Relaxed structures: Au(001) on ZrO2(001) (baddeleyite structure)

The metal film is strained to fit the substrate, and the learned potential PET-MAD placed it. DFT then relaxed the substrate's upper half and the film's two nearest planes, with the rest of the film rigid.

The substrate's slab alone (64 O and 32 Zr atoms), relaxed in r2SCAN+rVV10:
96
Lattice="10.2613 0 0 0 10.4647 0 0 0 29.4612" pbc="T T F"
O 1.502 1.522 5.5
O 6.633 1.522 5.5
O 1.502 6.755 5.5
O 6.633 6.755 5.5
O 3.831 4.196 5.853
O 8.961 4.196 5.853
O 3.831 9.428 5.853
O 8.961 9.428 5.853
Zr 0.28 0.241 6.418
Zr 5.411 0.241 6.418
Zr 0.28 5.473 6.418
Zr 5.411 5.473 6.418
Zr 2.656 2.785 6.655
Zr 7.787 2.785 6.655
Zr 2.656 8.018 6.655
Zr 7.787 8.018 6.655
O 4.166 1.551 7.164
O 9.296 1.551 7.164
O 4.166 6.784 7.164
O 9.296 6.784 7.164
O 1.073 3.913 7.59
O 6.204 3.913 7.59
O 1.073 9.145 7.59
O 6.204 9.145 7.59
O 1.43 1.223 8.071
O 6.561 1.223 8.071
O 1.43 6.456 8.071
O 6.561 6.456 8.071
O 3.413 3.55 8.598
O 8.543 3.55 8.598
O 3.413 8.783 8.598
O 8.543 8.783 8.598
Zr 5.085 2.394 9.004
Zr 10.216 2.394 9.004
Zr 5.085 7.626 9.004
Zr 10.216 7.626 9.004
Zr 2.214 4.996 9.369
Zr 7.345 4.996 9.369
Zr 2.214 10.229 9.369
Zr 7.345 10.229 9.369
O 3.872 0.945 9.763
O 9.002 0.945 9.763
O 3.872 6.177 9.763
O 9.002 6.177 9.763
O 0.624 3.881 10.402
O 5.754 3.881 10.402
O 0.624 9.114 10.402
O 5.754 9.114 10.402
O 1.077 1.329 10.714
O 6.207 1.329 10.714
O 1.077 6.562 10.714
O 6.207 6.562 10.714
O 3.002 4.274 11.239
O 8.132 4.274 11.239
O 3.002 9.506 11.239
O 8.132 9.506 11.239
Zr 4.639 0.237 11.675
Zr 9.77 0.237 11.675
Zr 4.639 5.469 11.675
Zr 9.77 5.469 11.675
Zr 1.778 2.849 12.033
Zr 6.908 2.849 12.033
Zr 1.778 8.081 12.033
Zr 6.908 8.081 12.033
O 3.437 1.673 12.448
O 8.568 1.673 12.448
O 3.437 6.906 12.448
O 8.568 6.906 12.448
O 0.306 4.016 12.957
O 5.436 4.016 12.957
O 0.306 9.249 12.957
O 5.436 9.249 12.957
O 0.647 1.33 13.477
O 5.777 1.33 13.477
O 0.647 6.562 13.477
O 5.777 6.562 13.477
O 2.706 3.705 13.861
O 7.837 3.705 13.861
O 2.706 8.937 13.861
O 7.837 8.937 13.861
Zr 4.199 2.454 14.391
Zr 9.33 2.454 14.391
Zr 4.199 7.686 14.391
Zr 9.33 7.686 14.391
Zr 1.453 5.005 14.624
Zr 6.584 5.005 14.624
Zr 1.453 10.237 14.624
Zr 6.584 10.237 14.624
O 3.021 1.054 15.202
O 8.152 1.054 15.202
O 3.021 6.287 15.202
O 8.152 6.287 15.202
O 0.226 3.724 15.535
O 5.357 3.724 15.535
O 0.226 8.956 15.535
O 5.357 8.956 15.535

The strained film alone (52 Au atoms), relaxed in r2SCAN+rVV10:
52
Lattice="10.2613 0 0 0 10.4647 0 0 0 29.4612" pbc="T T F"
Au 9.069 0.384 17.584
Au 2.754 1.189 17.584
Au 6.701 1.994 17.584
Au 0.386 2.799 17.584
Au 4.333 3.604 17.584
Au 8.28 4.409 17.584
Au 1.965 5.214 17.584
Au 5.912 6.019 17.584
Au 9.858 6.824 17.584
Au 3.544 7.629 17.584
Au 7.49 8.434 17.584
Au 1.176 9.239 17.584
Au 5.122 10.044 17.584
Au 0.783 0.789 19.639
Au 4.73 1.594 19.639
Au 8.677 2.399 19.639
Au 2.362 3.204 19.639
Au 6.309 4.009 19.639
Au 10.255 4.814 19.639
Au 3.941 5.619 19.639
Au 7.887 6.424 19.639
Au 1.573 7.229 19.639
Au 5.519 8.034 19.639
Au 9.466 8.839 19.639
Au 3.151 9.644 19.639
Au 7.098 10.449 19.639
Au 9.077 0.393 21.721
Au 2.763 1.198 21.721
Au 6.709 2.003 21.721
Au 0.395 2.808 21.721
Au 4.341 3.613 21.721
Au 8.288 4.418 21.721
Au 1.973 5.223 21.721
Au 5.92 6.028 21.721
Au 9.867 6.833 21.721
Au 3.552 7.638 21.721
Au 7.499 8.443 21.721
Au 1.184 9.248 21.721
Au 5.131 10.052 21.721
Au 0.789 0.795 23.771
Au 4.736 1.6 23.771
Au 8.683 2.405 23.771
Au 2.368 3.21 23.771
Au 6.315 4.015 23.771
Au 0 4.82 23.771
Au 3.947 5.625 23.771
Au 7.893 6.43 23.771
Au 1.579 7.235 23.771
Au 5.525 8.04 23.771
Au 9.472 8.845 23.771
Au 3.157 9.65 23.771
Au 7.104 10.455 23.771
